Relaxed surfaces of NaLaCo4P4 (P4/mmm)

Miller indices refer to the conventional cell with roughly a = 3.8 Å, c = 10.4 Å. A slab's termination, or an adsorbate's site, needn't be the most stable one. Unless it was free, the lattice is the bulk crystal's, which may come from another functional.

A (001) slab (8 Co, 2 La, 2 Na and 8 P atoms, net moment 5.9 μB), relaxed in r2SCAN:
20
Lattice="5.339 0 0 0 5.339 0 0 0 25.9184" pbc="T T F"
Na 0 0 7.798
P 2.669 0 9.039
P 0 2.669 9.039
Co 1.337 1.337 10.153
Co 4.002 1.337 10.153
Co 1.337 4.002 10.153
Co 4.002 4.002 10.153
P 0 0 11.271
P 2.669 2.669 11.271
La 2.669 0 12.959
La 0 2.669 12.959
P 0 0 14.648
P 2.669 2.669 14.647
Co 1.332 1.332 15.765
Co 4.007 1.332 15.765
Co 1.332 4.007 15.765
Co 4.007 4.007 15.765
P 2.669 0 16.88
P 0 2.669 16.88
Na 2.669 2.669 18.12

A (001) slab (4 Co, 1 La, 1 Na and 4 P atoms, net moment 2.6 μB), relaxed in r2SCAN with the first 4 atoms held:
10
Lattice="3.7752 0 0 0 3.7752 0 0 0 24.7072" pbc="T T F"
Co 1.888 0 10.163
Co 0 1.888 10.163
P 0 0 11.281
La 1.888 1.888 12.959
Na 0 0 7.809
P 1.888 1.888 9
P 0 0 14.657
Co 1.888 0 15.773
Co 0 1.888 15.773
P 1.888 1.888 16.845
